Relaxed surfaces of Ta3Zn3C (Fd-3m)

Miller indices refer to the conventional cell with roughly a = 11.5 Å. A slab's termination, or an adsorbate's site, needn't be the most stable one. Unless it was free, the lattice is the bulk crystal's, which may come from another functional.

A (111) slab (8 C, 24 Ta and 24 Zn atoms), relaxed in r2SCAN with the first 28 atoms held:
56
Lattice="8.2456 0 0 -4.1228 7.1409 0 0 0 27.552" pbc="T T F"
Zn 4.212 0.051 6.447
Zn 8.157 0.051 6.447
Zn 6.184 3.468 6.447
C 2.061 3.57 6.465
Zn 6.184 1.19 6.988
Ta 0.551 2.698 7.486
Ta 3.572 2.698 7.486
Ta 2.061 5.315 7.486
Zn 2.061 0.35 7.592
Zn -0.727 5.181 7.592
Zn 4.85 5.181 7.592
Ta 4.69 0.328 9.236
Ta 7.678 0.328 9.236
Ta 6.184 2.915 9.236
C 0.013 2.388 9.535
C 4.11 2.388 9.535
C 2.061 5.936 9.535
Zn -2.061 5.951 9.583
Ta 2.061 1.853 9.939
Ta 0.574 4.429 9.939
Ta 3.549 4.429 9.939
Zn -2.061 4.391 11.539
Zn -3.412 6.731 11.539
Zn -0.71 6.731 11.539
Ta -0.574 2.049 11.622
Ta 4.697 2.049 11.622
Ta 2.061 6.614 11.622
Zn 2.061 3.57 12.12
Zn 2.061 1.193 12.947
C 6.184 1.19 12.926
Zn 0.002 4.759 12.947
Zn 4.121 4.759 12.947
Zn -2.061 5.951 13.732
Ta 4.692 0.329 14.237
Ta 7.676 0.329 14.237
Ta 6.184 2.913 14.237
Zn 0.706 2.788 14.352
Zn 3.417 2.788 14.352
Zn 2.061 5.136 14.352
Ta 2.061 0.564 15.869
Ta -0.542 5.074 15.869
Ta 4.665 5.074 15.869
C -2.061 3.583 16.286
C -4.112 7.135 16.286
C -0.011 7.135 16.286
Zn 2.061 3.57 16.352
Ta -0.59 2.04 16.683
Ta 4.713 2.04 16.683
Ta 2.061 6.632 16.683
Ta -2.061 4.369 18.258
Ta -3.431 6.741 18.258
Ta -0.692 6.741 18.258
Zn 2.061 2.015 18.37
Zn 0.714 4.348 18.37
Zn 3.409 4.348 18.37
Zn 6.184 1.19 18.795

A (111) slab with H added as an adsorbate (8 C, 1 H, 24 Ta and 24 Zn atoms), relaxed in r2SCAN with the first 28 atoms held:
57
Lattice="8.2456 0 0 -4.1228 7.1409 0 0 0 27.552" pbc="T T F"
Zn 4.212 0.051 6.447
Zn 8.157 0.051 6.447
Zn 6.184 3.468 6.447
C 2.061 3.57 6.465
Zn 6.184 1.19 6.988
Ta 0.551 2.698 7.486
Ta 3.572 2.698 7.486
Ta 2.061 5.315 7.486
Zn 2.061 0.35 7.592
Zn -0.727 5.181 7.592
Zn 4.85 5.181 7.592
Ta 4.69 0.328 9.236
Ta 7.678 0.328 9.236
Ta 6.184 2.915 9.236
C 0.013 2.388 9.535
C 4.11 2.388 9.535
C 2.061 5.936 9.535
Zn -2.061 5.951 9.583
Ta 2.061 1.853 9.939
Ta 0.574 4.429 9.939
Ta 3.549 4.429 9.939
Zn -2.061 4.391 11.539
Zn -3.412 6.731 11.539
Zn -0.71 6.731 11.539
Ta -0.574 2.049 11.622
Ta 4.697 2.049 11.622
Ta 2.061 6.614 11.622
Zn 2.061 3.57 12.12
C 6.184 1.19 12.923
Zn 2.061 1.189 12.951
Zn -0.001 4.761 12.951
Zn 4.124 4.761 12.951
Zn -2.061 5.951 13.755
Ta 4.694 0.33 14.235
Ta 7.675 0.33 14.235
Ta 6.184 2.911 14.235
Zn 0.703 2.786 14.349
Zn 3.42 2.786 14.349
Zn 2.061 5.139 14.349
Ta 2.061 0.577 15.895
Ta -0.531 5.067 15.895
Ta 4.654 5.067 15.895
C 0.001 -0.001 16.271
C 4.122 -0.001 16.271
C -2.061 3.572 16.271
Zn 2.061 3.57 16.334
Ta -0.589 2.04 16.693
Ta 4.712 2.04 16.693
Ta 2.061 6.631 16.693
Ta -2.061 4.362 18.248
Ta -3.437 6.745 18.248
Ta -0.685 6.745 18.248
Zn 2.061 2.043 18.374
Zn 0.738 4.334 18.374
Zn 3.384 4.334 18.374
Zn 6.184 1.19 18.79
H -2.061 5.951 19.506

A (111) slab with H added as an adsorbate (8 C, 1 H, 24 Ta and 24 Zn atoms), relaxed in r2SCAN with the first 28 atoms held:
57
Lattice="8.2456 0 0 -4.1228 7.1409 0 0 0 27.552" pbc="T T F"
Zn 4.212 0.051 6.447
Zn 8.157 0.051 6.447
Zn 6.184 3.468 6.447
C 2.061 3.57 6.465
Zn 6.184 1.19 6.988
Ta 0.551 2.698 7.486
Ta 3.572 2.698 7.486
Ta 2.061 5.315 7.486
Zn 2.061 0.35 7.592
Zn -0.727 5.181 7.592
Zn 4.85 5.181 7.592
Ta 4.69 0.328 9.236
Ta 7.678 0.328 9.236
Ta 6.184 2.915 9.236
C 0.013 2.388 9.535
C 4.11 2.388 9.535
C 2.061 5.936 9.535
Zn -2.061 5.951 9.583
Ta 2.061 1.853 9.939
Ta 0.574 4.429 9.939
Ta 3.549 4.429 9.939
Zn -2.061 4.391 11.539
Zn -3.412 6.731 11.539
Zn -0.71 6.731 11.539
Ta -0.574 2.049 11.622
Ta 4.697 2.049 11.622
Ta 2.061 6.614 11.622
Zn 2.061 3.57 12.12
Zn 2.061 1.192 12.949
C 6.184 1.19 12.926
Zn -0.005 4.757 12.949
Zn 4.128 4.757 12.949
Zn -2.062 5.957 13.752
Ta 4.689 0.331 14.234
Ta 7.68 0.331 14.233
Ta 6.184 2.905 14.243
Zn 2.061 5.15 14.324
Zn 0.704 2.786 14.351
Zn 3.418 2.786 14.351
Ta 2.061 0.59 15.895
Ta -0.539 5.064 15.882
Ta 4.661 5.064 15.882
Zn 2.061 3.626 16.317
C 6.184 3.567 16.281
C -0.007 7.123 16.28
C 4.13 7.124 16.28
Ta -0.582 2.029 16.695
Ta 4.705 2.029 16.695
Ta 2.061 6.623 16.676
Zn 2.06 2.103 18.281
Ta -2.062 4.332 18.259
Ta -3.428 6.715 18.252
Ta -0.696 6.715 18.251
Zn 0.732 4.36 18.393
Zn 3.391 4.359 18.393
Zn 6.184 1.169 18.793
H 2.062 0.238 19.497

A (111) slab with H added as an adsorbate (8 C, 1 H, 24 Ta and 24 Zn atoms), relaxed in r2SCAN with the first 28 atoms held:
57
Lattice="8.2456 0 0 -4.1228 7.1409 0 0 0 27.552" pbc="T T F"
Zn 6.184 1.19 6.264
Zn 2.061 2.018 6.687
Zn 0.717 4.347 6.687
Zn 3.406 4.347 6.687
Ta -2.061 4.369 6.795
Ta -3.431 6.742 6.795
Ta -0.692 6.742 6.795
Ta -0.588 2.041 8.375
Ta 4.71 2.041 8.375
Ta 2.061 6.629 8.375
Zn 2.061 3.57 8.715
C -2.061 3.583 8.766
C -4.112 7.134 8.766
C -0.011 7.134 8.766
Ta 2.061 0.567 9.182
Ta -0.54 5.072 9.182
Ta 4.663 5.072 9.182
Zn 0.71 2.79 10.726
Zn 3.412 2.79 10.726
Zn 2.061 5.13 10.726
Ta 4.697 0.331 10.809
Ta 7.671 0.331 10.809
Ta 6.184 2.908 10.809
Zn -2.061 5.951 11.307
Zn 2.061 1.19 12.12
C 6.184 1.19 12.12
Zn 0 4.761 12.12
Zn 4.123 4.761 12.12
Zn 2.062 3.571 12.945
Ta -0.562 2.056 13.421
Ta 4.686 2.056 13.421
Ta 2.062 6.6 13.421
Zn -2.061 4.395 13.509
Zn -3.409 6.729 13.509
Zn -0.712 6.73 13.509
Ta 2.063 1.849 15.107
Ta 0.571 4.432 15.107
Ta 3.555 4.433 15.107
C 0.022 2.393 15.512
C 4.105 2.393 15.511
C 2.063 5.929 15.511
Zn -2.059 5.952 15.475
Ta 4.705 0.336 15.806
Ta 7.667 0.336 15.805
Ta 6.186 2.902 15.805
Zn 2.064 0.346 17.463
Ta 0.545 2.695 17.543
Ta 3.583 2.695 17.542
Zn -0.73 5.185 17.463
Zn 4.858 5.185 17.464
Ta 2.064 5.326 17.542
Zn 6.187 1.192 18.057
Zn 4.219 0.056 18.606
Zn 8.155 0.055 18.607
Zn 6.186 3.465 18.607
C 2.063 3.571 18.707
H 2.078 3.58 19.804
